Relaxed structures from a DFT study of Mg on Si's site at the 30° Shockley partial in Si (Fd-3m)

They can include metastable forms and reference structures, such as a clean host or a free molecule. Learned potentials proposed many of the starting structures, and made any amorphous part.

The defect in the dipole's cell (MgSi575, charge -2), relaxed in r2SCAN:
576
Lattice="20.5541 -18.8822 0.9265 19.5229 18.8822 -0.7957 0 0 15.3992" pbc="T T T"
Si 11.991 9.034 -0.32
Si 27.567 9.822 -0.269
Si 16.5 5.888 -0.152
Si 25.387 6.665 -0.173
Si 25.362 9.015 -0.183
Si 14.234 9.81 -0.202
Si 14.26 12.175 -0.185
Si 16.552 3.532 -0.085
Si 23.232 3.526 -0.067
Si 23.175 5.879 -0.122
Si 18.726 6.668 -0.123
Si 18.706 9.025 -0.141
Si 20.93 9.807 -0.135
Si 20.938 12.164 -0.109
Si 23.158 12.948 -0.134
Si 16.5 12.961 -0.12
Si 16.558 15.323 -0.061
Si 23.195 15.305 -0.07
Si 21.022 2.74 -0.043
Si 18.804 16.107 -0.019
Si 12.38 -0.411 0.138
Si 18.917 -0.398 0.082
Si 14.551 0.389 0.066
Si 21.123 0.385 0.063
Si 12.421 -2.779 0.263
Si 25.745 -2.751 0.259
Si 28.079 -6.666 0.405
Si 10.287 -6.038 0.432
Si 10.283 -3.729 0.433
Si 30.306 -3.456 0.442
Si 30.315 -5.84 0.51
Si 8.046 -6.729 0.551
Si 5.878 -2.771 0.666
Si 32.581 -2.717 0.81
Si 5.958 -0.39 0.842
Si 3.795 0.41 0.931
Si 39.577 -0.409 1.064
Si 37.393 0.397 1.108
Si 32.798 -0.37 1.234
Si 4.065 2.764 1.157
Si 6.333 3.531 1.24
Si 6.376 5.895 1.317
Si 33.11 3.599 1.416
Si 33.126 5.939 1.469
Si 8.625 6.649 1.518
Si 30.892 2.884 1.648
Si 28.687 6.746 1.625
Si 28.677 9.076 1.643
Si 10.875 9.842 1.581
Si 9.19 -0.624 1.711
Si 10.951 2.695 1.679
Si 13.136 5.881 1.68
Si 26.501 5.897 1.748
Si 15.358 9.027 1.734
Si 13.175 3.518 1.761
Si 26.548 3.541 1.798
Si 19.843 5.881 1.812
Si 15.369 6.667 1.759
Si 22.061 6.663 1.802
Si 22.037 9.016 1.787
Si 17.59 9.811 1.781
Si 24.254 9.798 1.75
Si 24.253 12.147 1.773
Si 17.607 12.171 1.805
Si 19.838 12.953 1.826
Si 17.681 2.744 1.864
Si 24.347 2.745 1.865
Si 19.898 3.526 1.871
Si 19.893 15.31 1.894
Si 22.118 16.106 1.881
Si 15.595 -0.399 2.04
Si 22.246 -0.401 1.998
Si 28.805 -0.378 1.973
Si 11.248 0.369 2.034
Si 17.8 0.391 2.003
Si 24.441 0.388 1.973
Si 17.967 -16.116 2.087
Si 20.19 -15.318 2.072
Si 20.239 -12.962 2.145
Si 20.172 -3.538 2.116
Si 15.723 -2.753 2.127
Si 22.387 -2.755 2.124
Si 15.815 -12.163 2.196
Si 22.468 -12.178 2.164
Si 15.816 -9.813 2.225
Si 22.484 -9.819 2.195
Si 18.031 -9.029 2.189
Si 24.716 -9.039 2.244
Si 18.01 -6.676 2.178
Si 24.705 -6.678 2.224
Si 13.568 -5.905 2.24
Si 20.226 -5.892 2.17
Si 13.525 -3.552 2.19
Si 26.896 -3.525 2.225
Si 30.874 0.618 2.247
Si 11.384 -9.064 2.346
Si 26.936 -5.889 2.304
Si 9.17 -2.884 2.324
Si 29.122 -2.705 2.308
Si 29.199 -9.851 2.403
Si 11.373 -6.727 2.369
Si 31.447 -6.659 2.464
Si 6.94 -5.954 2.495
Si 6.961 -3.616 2.541
Si 33.698 -5.901 2.652
Si 33.74 -3.534 2.716
Si 7.263 0.366 2.691
Si 36.014 -2.771 2.802
Si 2.74 -0.408 2.854
Si 0.557 0.397 2.899
Si 36.296 -0.414 3.011
Si 34.123 0.382 3.073
Si 7.479 2.707 3.147
Si 34.195 2.762 3.291
Si 32.024 6.711 3.418
Si 9.749 3.435 3.535
Si 9.753 5.826 3.477
Si 29.781 6.028 3.547
Si 11.992 9.031 3.533
Si 29.794 3.716 3.551
Si 11.989 6.65 3.578
Si 14.232 9.814 3.645
Si 27.572 9.829 3.59
Si 14.319 2.738 3.729
Si 27.653 2.768 3.728
Si 16.496 5.882 3.7
Si 23.178 5.884 3.729
Si 18.722 6.666 3.729
Si 25.389 6.675 3.679
Si 18.706 9.024 3.71
Si 25.364 9.025 3.668
Si 20.931 9.807 3.716
Si 14.252 12.183 3.664
Si 20.945 12.164 3.741
Si 23.168 12.95 3.715
Si 16.496 12.955 3.733
Si 21.023 2.743 3.808
Si 16.546 3.525 3.769
Si 23.232 3.53 3.785
Si 16.549 15.315 3.803
Si 23.219 15.308 3.777
Si 18.792 16.106 3.83
Si 18.94 -0.396 3.926
Si 25.52 -0.396 3.931
Si 14.438 0.387 3.949
Si 21.138 0.388 3.913
Si 27.698 0.399 3.879
Si 21.281 -16.116 3.988
Si 16.882 -15.318 4.034
Si 23.521 -15.32 4.016
Si 19.049 -2.751 4.029
Si 12.226 -0.428 4.046
Si 16.912 -12.961 4.104
Si 23.576 -12.961 4.092
Si 19.132 -12.174 4.079
Si 19.141 -9.817 4.111
Si 21.365 -9.034 4.116
Si 21.347 -6.677 4.103
Si 16.897 -5.894 4.104
Si 23.572 -5.897 4.133
Si 16.843 -3.541 4.052
Si 23.521 -3.54 4.07
Si 12.414 -2.774 4.121
Si 25.742 -2.745 4.114
Si 25.818 -12.185 4.159
Si 12.504 -9.839 4.241
Si 25.843 -9.818 4.182
Si 14.708 -9.032 4.161
Si 14.688 -6.683 4.153
Si 28.083 -9.036 4.3
Si 28.091 -6.656 4.255
Si 10.242 -5.913 4.291
Si 10.224 -3.552 4.298
Si 30.341 -3.447 4.293
Si 8.038 -6.712 4.409
Si 30.331 -5.836 4.352
Si 5.921 -2.79 4.51
Si 32.633 -2.733 4.644
Si 6.147 -0.429 4.631
Si 3.945 0.392 4.737
Si 30.937 0.614 4.715
Si 39.516 -0.407 4.933
Si 33.002 -0.399 4.977
Si 37.328 0.393 4.985
Si 4.087 2.757 4.997
Si 6.348 3.522 5.074
Si 33.135 3.606 5.246
Si 6.386 5.89 5.158
Si 33.135 5.944 5.319
Si 30.931 2.868 5.383
Si 8.632 6.649 5.363
Si 10.875 9.847 5.43
Si 10.923 2.681 5.545
Si 13.127 5.871 5.535
Si 28.691 6.733 5.505
Si 28.68 9.067 5.503
Si 13.159 3.503 5.617
Si 26.498 5.897 5.601
Si 15.362 6.66 5.608
Si 15.355 9.023 5.581
Si 22.035 9.017 5.639
Si 17.589 9.807 5.631
Si 24.251 9.797 5.605
Si 24.247 12.146 5.631
Si 28.995 -0.348 5.73
Si 17.685 2.745 5.713
Si 24.345 2.745 5.719
Si 19.901 3.528 5.722
Si 26.545 3.543 5.656
Si 19.844 5.882 5.662
Si 22.061 6.664 5.654
Si 17.608 12.168 5.656
Si 19.84 12.953 5.672
Si 19.894 15.311 5.739
Si 22.124 16.108 5.719
Si 15.627 -0.4 5.849
Si 17.82 0.392 5.832
Si 24.432 0.39 5.846
Si 17.958 -16.118 5.943
Si 20.185 -15.319 5.926
Si 22.237 -0.401 5.861
Si 20.235 -12.961 5.998
Si 15.822 -12.158 6.044
Si 22.464 -12.172 6.016
Si 22.486 -9.813 6.045
Si 18.034 -9.027 6.041
Si 18.01 -6.674 6.032
Si 20.226 -5.891 6.022
Si 13.531 -3.557 6.04
Si 20.17 -3.537 5.966
Si 15.727 -2.754 5.97
Si 22.384 -2.754 5.975
Si 11.091 0.35 5.987
Si 15.819 -9.81 6.076
Si 24.719 -9.03 6.095
Si 24.714 -6.666 6.073
Si 13.572 -5.909 6.083
Si 26.919 -3.503 6.071
Si 29.159 -2.685 6.148
Si 11.384 -9.069 6.171
Si 11.375 -6.733 6.169
Si 26.949 -5.873 6.15
Si 29.202 -9.849 6.252
Si 31.445 -6.652 6.32
Si 9.143 -2.873 6.305
Si 6.931 -5.951 6.357
Si 6.941 -3.616 6.425
Si 33.695 -5.9 6.51
Si 33.737 -3.535 6.587
Si 2.796 -0.405 6.643
Si 7.097 0.395 6.649
Si 36.003 -2.767 6.665
Si 0.608 0.398 6.7
Si 36.209 -0.404 6.893
Si 9.145 -0.621 6.962
Si 34.014 0.408 6.961
Si 7.45 2.726 7.019
Si 34.167 2.773 7.152
Si 9.746 5.832 7.331
Si 32.025 6.713 7.267
Si 9.733 3.444 7.391
Si 29.855 3.565 7.387
Si 29.819 5.918 7.381
Si 11.983 6.654 7.43
Si 11.99 9.035 7.384
Si 27.565 9.828 7.436
Si 25.388 6.664 7.535
Si 25.362 9.015 7.519
Si 14.234 9.808 7.493
Si 14.258 12.173 7.512
Si 14.331 2.738 7.576
Si 27.67 2.761 7.571
Si 16.551 3.534 7.618
Si 23.234 3.526 7.641
Si 16.499 5.89 7.55
Si 23.175 5.88 7.581
Si 18.725 6.669 7.58
Si 18.704 9.026 7.562
Si 20.929 9.808 7.568
Si 20.935 12.165 7.595
Si 16.498 12.959 7.581
Si 23.156 12.95 7.569
Si 23.191 15.307 7.633
Si 25.627 -0.388 7.74
Si 27.843 0.411 7.674
Si 21.024 2.74 7.66
Si 16.551 15.32 7.661
Si 18.799 16.108 7.677
Si 21.29 -16.116 7.832
Si 12.378 -0.411 7.84
Si 18.914 -0.398 7.786
Si 14.549 0.39 7.77
Si 21.12 0.385 7.771
Si 16.864 -15.321 7.888
Si 23.529 -15.322 7.856
Si 23.581 -12.963 7.935
Si 19.129 -12.175 7.931
Si 16.838 -3.538 7.904
Si 23.53 -3.532 7.914
Si 19.046 -2.751 7.881
Si 16.907 -12.963 7.956
Si 25.823 -12.191 8.003
Si 19.143 -9.818 7.961
Si 25.845 -9.821 8.03
Si 14.703 -9.035 8.011
Si 21.367 -9.032 7.967
Si 14.679 -6.685 8.006
Si 21.353 -6.674 7.952
Si 16.889 -5.892 7.955
Si 23.579 -5.89 7.981
Si 12.421 -2.779 7.965
Si 25.753 -2.739 7.957
Si 12.49 -9.824 8.091
Si 28.083 -9.036 8.148
Si 28.088 -6.654 8.106
Si 10.286 -6.036 8.133
Si 10.283 -3.728 8.134
Si 30.323 -5.827 8.207
Si 30.332 -3.435 8.155
Si 8.044 -6.724 8.254
Si 5.875 -2.769 8.37
Si 32.612 -2.726 8.509
Si 5.954 -0.389 8.546
Si 3.789 0.41 8.635
Si 39.586 -0.408 8.743
Si 37.407 0.396 8.784
Si 32.874 -0.383 8.853
Si 4.063 2.765 8.858
Si 6.332 3.531 8.94
Si 6.375 5.895 9.017
Si 33.11 3.595 9.119
Si 33.13 5.934 9.17
Si 8.624 6.65 9.217
Si 30.908 2.848 9.335
Si 28.703 6.719 9.315
Si 28.684 9.055 9.33
Si 10.871 9.849 9.281
Si 9.187 -0.625 9.416
Si 10.95 2.696 9.38
Si 13.135 5.883 9.381
Si 26.513 5.883 9.447
Si 15.355 9.033 9.436
Si 13.174 3.519 9.462
Si 26.572 3.526 9.516
Si 19.844 5.881 9.513
Si 15.367 6.671 9.459
Si 22.062 6.662 9.505
Si 22.037 9.016 9.489
Si 17.587 9.814 9.483
Si 24.254 9.798 9.452
Si 24.252 12.147 9.474
Si 17.6 12.174 9.512
Si 19.831 12.957 9.528
Si 17.682 2.744 9.565
Si 24.366 2.74 9.564
Si 19.9 3.526 9.572
Si 19.881 15.315 9.599
Si 22.109 16.108 9.581
Si 15.597 -0.4 9.742
Si 22.282 -0.399 9.686
Si 28.882 -0.358 9.663
Si 11.246 0.369 9.736
Si 17.801 0.391 9.706
Si 24.49 0.385 9.663
Si 17.962 -16.117 9.788
Si 20.186 -15.319 9.771
Si 20.239 -12.962 9.845
Si 20.179 -3.535 9.813
Si 15.724 -2.754 9.827
Si 22.395 -2.753 9.822
Si 30.978 0.581 9.765
Si 15.816 -12.163 9.897
Si 22.468 -12.177 9.863
Si 15.818 -9.813 9.924
Si 22.486 -9.818 9.894
Si 18.033 -9.028 9.888
Si 24.717 -9.036 9.943
Si 18.013 -6.675 9.877
Si 24.71 -6.673 9.922
Si 13.568 -5.907 9.94
Si 20.229 -5.89 9.868
Si 13.526 -3.554 9.89
Si 26.903 -3.514 9.918
Si 11.385 -9.069 10.046
Si 26.939 -5.88 10.002
Si 9.169 -2.885 10.026
Si 29.122 -2.689 10.007
Si 29.198 -9.85 10.102
Si 11.373 -6.731 10.068
Si 31.441 -6.649 10.171
Si 6.94 -5.955 10.199
Si 6.96 -3.617 10.244
Si 33.696 -5.91 10.349
Si 33.739 -3.551 10.426
Si 7.259 0.367 10.394
Si 35.999 -2.749 10.514
Si 2.719 -0.405 10.555
Si 0.528 0.397 10.605
Si 36.309 -0.394 10.684
Si 34.141 0.386 10.726
Si 7.478 2.708 10.848
Si 34.169 2.759 11.01
Si 32.024 6.703 11.119
Si 9.747 3.436 11.235
Si 9.752 5.828 11.176
Si 29.789 5.985 11.234
Si 11.99 9.036 11.233
Si 29.836 3.673 11.277
Si 11.987 6.654 11.278
Si 14.229 9.822 11.349
Si 27.581 9.81 11.284
Si 14.319 2.737 11.428
Si 27.69 2.741 11.44
Si 16.495 5.885 11.4
Si 23.186 5.879 11.426
Si 18.722 6.667 11.429
Si 25.399 6.668 11.376
Si 18.705 9.025 11.41
Si 25.369 9.019 11.365
Si 20.93 9.808 11.415
Si 14.243 12.19 11.374
Si 20.942 12.166 11.44
Si 16.487 12.967 11.437
Si 23.166 12.951 11.415
Si 21.033 2.741 11.505
Si 16.545 3.527 11.468
Si 23.243 3.524 11.483
Si 16.532 15.329 11.512
Si 23.214 15.309 11.476
Si 18.777 16.111 11.536
Si 18.957 -0.396 11.621
Si 25.583 -0.391 11.622
Si 14.439 0.387 11.649
Si 21.161 0.387 11.604
Si 27.784 0.373 11.624
Si 21.272 -16.116 11.689
Si 16.859 -15.323 11.737
Si 23.514 -15.322 11.716
Si 19.055 -2.75 11.727
Si 12.227 -0.429 11.745
Si 16.912 -12.964 11.804
Si 23.572 -12.964 11.791
Si 19.13 -12.176 11.778
Si 19.142 -9.817 11.81
Si 21.364 -9.034 11.815
Si 21.348 -6.676 11.801
Si 16.9 -5.893 11.803
Si 23.573 -5.897 11.831
Si 16.848 -3.54 11.751
Si 23.531 -3.538 11.767
Si 12.414 -2.775 11.821
Si 25.752 -2.746 11.815
Si 25.814 -12.188 11.858
Si 12.506 -9.847 11.938
Si 25.839 -9.822 11.881
Si 14.709 -9.033 11.86
Si 14.69 -6.684 11.852
Si 28.078 -9.037 11.998
Si 28.086 -6.658 11.956
Si 10.243 -5.918 11.99
Si 10.225 -3.557 11.997
Si 30.312 -3.425 12.002
Si 8.043 -6.726 12.105
Si 30.317 -5.818 12.055
Si 5.917 -2.79 12.21
Si 32.627 -2.754 12.346
Si 6.135 -0.429 12.332
Si 3.929 0.392 12.438
Mg 31.057 0.457 12.424
Si 39.479 -0.401 12.647
Si 33.368 -0.587 12.663
Si 37.28 0.392 12.704
Si 4.082 2.756 12.697
Si 6.345 3.521 12.773
Si 6.383 5.889 12.857
Si 33.096 3.635 12.955
Si 33.156 5.957 13.017
Si 8.629 6.649 13.062
Si 10.87 9.85 13.129
Si 10.923 2.682 13.243
Si 30.925 2.884 13.156
Si 13.126 5.872 13.233
Si 28.704 6.71 13.199
Si 28.687 9.047 13.2
Si 13.159 3.504 13.315
Si 26.556 3.535 13.348
Si 26.506 5.889 13.299
Si 15.361 6.663 13.308
Si 22.065 6.661 13.349
Si 15.354 9.026 13.282
Si 22.037 9.015 13.335
Si 17.587 9.81 13.33
Si 24.254 9.794 13.3
Si 24.249 12.143 13.327
Si 17.687 2.745 13.41
Si 24.355 2.741 13.417
Si 19.904 3.526 13.417
Si 19.847 5.881 13.359
Si 17.605 12.17 13.353
Si 19.837 12.955 13.372
Si 19.892 15.314 13.437
Si 22.121 16.108 13.419
Si 15.632 -0.401 13.546
Si 17.828 0.392 13.525
Si 24.459 0.385 13.535
Si 17.943 -16.121 13.644
Si 20.171 -15.324 13.627
Si 22.259 -0.399 13.555
Si 28.953 -0.4 13.573
Si 20.227 -12.968 13.697
Si 22.455 -12.183 13.716
Si 15.832 -12.139 13.742
Si 22.475 -9.826 13.744
Si 18.041 -9.017 13.74
Si 18.016 -6.667 13.731
Si 20.231 -5.887 13.721
Si 13.533 -3.558 13.738
Si 20.178 -3.533 13.665
Si 15.729 -2.755 13.668
Si 22.393 -2.753 13.672
Si 11.091 0.349 13.684
Si 15.829 -9.797 13.775
Si 24.704 -9.051 13.794
Si 24.694 -6.695 13.772
Si 13.573 -5.911 13.782
Si 26.891 -3.558 13.776
Si 11.386 -9.075 13.868
Si 11.377 -6.737 13.868
Si 26.918 -5.911 13.852
Si 29.088 -2.722 13.864
Si 29.198 -9.851 13.95
Si 31.434 -6.65 14.016
Si 9.144 -2.875 14.002
Si 6.935 -5.958 14.052
Si 6.943 -3.621 14.121
Si 33.682 -5.897 14.226
Si 33.718 -3.529 14.289
Si 2.78 -0.404 14.348
Si 7.097 0.395 14.345
Si 35.972 -2.748 14.368
Si 0.587 0.397 14.408
Si 36.154 -0.39 14.643
Si 9.145 -0.622 14.656
Si 33.949 0.417 14.701
Si 7.449 2.726 14.717
Si 34.149 2.783 14.838
Si 9.745 5.833 15.03
Si 32.023 6.713 14.962
Si 9.733 3.444 15.09
Si 29.835 3.597 15.095
Si 29.809 5.935 15.114
Si 11.984 6.654 15.128
Si 14.332 2.737 15.274
Si 27.661 2.757 15.275
Si 27.77 0.4 15.392
Si 21.286 -16.116 15.53
Si 25.582 -0.396 15.477
Si 16.854 -15.323 15.591
Si 23.526 -15.325 15.556
Si 23.578 -12.966 15.635
Si 19.125 -12.177 15.632
Si 16.84 -3.537 15.603
Si 23.524 -3.539 15.62
Si 19.048 -2.751 15.579
Si 16.904 -12.964 15.654
Si 25.82 -12.195 15.703
Si 19.141 -9.819 15.661
Si 25.84 -9.827 15.729
Si 14.704 -9.033 15.711
Si 21.363 -9.036 15.667
Si 14.68 -6.684 15.706
Si 21.349 -6.678 15.653
Si 16.89 -5.891 15.655
Si 23.573 -5.898 15.682
Si 12.491 -9.824 15.792
Si 28.078 -9.044 15.85
